Relaxed surfaces of Co5Pt (R-3m)

Miller indices refer to the conventional cell with roughly a = 5.1 Å, c = 18.5 Å. A slab's termination, or an adsorbate's site, needn't be the most stable one. Unless it was free, the lattice is the bulk crystal's, which may come from another functional.

A (0001) slab (20 Co and 4 Pt atoms, net moment 38.9 μB), relaxed in r2SCAN:
24
Lattice="5.1085 0 0 -2.5542 4.4241 0 0 0 24.5495" pbc="T T F"
Pt 0 0 7.074
Co -1.266 2.219 7.248
Co 1.266 2.219 7.248
Co 0 4.411 7.248
Co 1.271 0.734 9.163
Co 3.837 0.734 9.163
Co 0 2.949 9.175
Co 2.554 2.956 9.163
Co 0 1.424 11.233
Pt 2.554 1.475 11.249
Co -1.321 3.712 11.233
Co 1.321 3.712 11.233
Co 1.233 0.712 13.317
Co 3.875 0.712 13.317
Pt 0 2.949 13.301
Co 2.554 3 13.317
Co 0 1.468 15.387
Co 2.554 1.475 15.374
Co -1.283 3.69 15.387
Co 1.283 3.69 15.387
Co 2.554 0.013 17.302
Co 1.288 2.206 17.302
Co 3.82 2.206 17.302
Pt 0 0 17.475

A (01-12) slab (30 Co and 6 Pt atoms, net moment 58.7 μB), relaxed in r2SCAN with the first 12 atoms held:
36
Lattice="5.1085 0 0 0 6.8394 0 0 0 24.6259" pbc="T T F"
Co 1.238 2.787 11.102
Co 3.87 2.787 11.102
Co 0 4.932 11.285
Co 2.554 4.932 11.285
Co 1.238 0.237 11.468
Co 3.87 0.237 11.468
Pt 2.554 1.784 13.049
Co 0 1.862 13.037
Co 1.277 3.978 13.28
Co 3.831 3.978 13.28
Co 2.554 6.094 13.524
Pt 0 6.172 13.512
Co 1.372 4.71 7.158
Co 3.736 4.71 7.158
Co 0 0 7.354
Co 2.554 6.777 7.365
Co 1.252 2.152 7.479
Co 3.856 2.152 7.479
Pt 0 3.678 9.039
Co 2.554 3.752 9.025
Co 1.28 5.873 9.274
Co 3.829 5.873 9.274
Co 0 1.143 9.536
Pt 2.554 1.244 9.508
Co 1.289 0.877 15.114
Co 3.819 0.877 15.114
Co 0 3.052 15.247
Co 2.554 3.04 15.297
Co 1.334 5.22 15.492
Co 3.774 5.22 15.492
Co 2.554 6.789 16.966
Co 1.284 2.094 17.138
Co 3.824 2.094 17.138
Pt 0 6.732 17.163
Co 0 4.201 17.298
Pt 2.554 4.27 17.549

A (02-21) slab (50 Co and 10 Pt atoms, net moment 98.2 μB), relaxed in r2SCAN:
60
Lattice="5.1085 0 0 -2.5542 12.4293 0 0 0 24.0365" pbc="T T F"
Pt 2.555 8.323 7.103
Co 1.242 1.946 7.247
Co 3.868 1.945 7.247
Co 0 8.327 7.285
Co 1.284 6.227 7.787
Co 3.825 6.226 7.787
Co 0.001 12.356 7.766
Co 2.555 12.355 7.808
Pt 0.001 4.053 7.974
Co 2.554 4.122 8.138
Co -1.218 10.282 8.106
Co 1.218 10.282 8.106
Co -1.246 8.037 9.315
Co 1.247 8.036 9.314
Co 0 1.838 9.402
Pt 2.554 1.873 9.372
Co 0 5.943 9.836
Co 2.554 5.934 9.848
Co -1.26 12.15 9.863
Co 1.261 12.15 9.863
Co 0 10.079 10.249
Co 1.228 3.868 10.283
Co 3.88 3.868 10.283
Pt 2.554 10.009 10.286
Co 1.242 1.555 11.532
Co 3.866 1.556 11.532
Pt 0 7.841 11.557
Co 2.554 7.782 11.609
Co 1.277 5.69 12.018
Co 3.831 5.69 12.018
Co 0 11.904 12.018
Co 2.554 11.904 12.018
Co 0 3.598 12.428
Pt 2.554 3.539 12.48
Co -1.312 9.824 12.505
Co 1.312 9.824 12.505
Co 2.554 1.301 13.788
Pt 0 1.371 13.751
Co -1.326 7.511 13.753
Co 1.327 7.512 13.753
Co 0 5.446 14.188
Co 2.554 5.436 14.201
Co -1.261 11.659 14.174
Co 1.26 11.659 14.173
Co 2.555 9.541 14.635
Co 1.308 3.343 14.722
Co 3.8 3.343 14.722
Pt 0 9.507 14.665
Co 1.336 1.098 15.931
Co 3.772 1.098 15.931
Co 0 7.257 15.899
Pt 2.554 7.327 16.062
Co 1.27 5.153 16.25
Co 3.837 5.153 16.25
Co 2.553 11.453 16.229
Co -0.001 11.452 16.27
Co 2.554 3.053 16.751
Co -1.313 9.434 16.79
Co 1.313 9.434 16.79
Pt 0 3.057 16.934
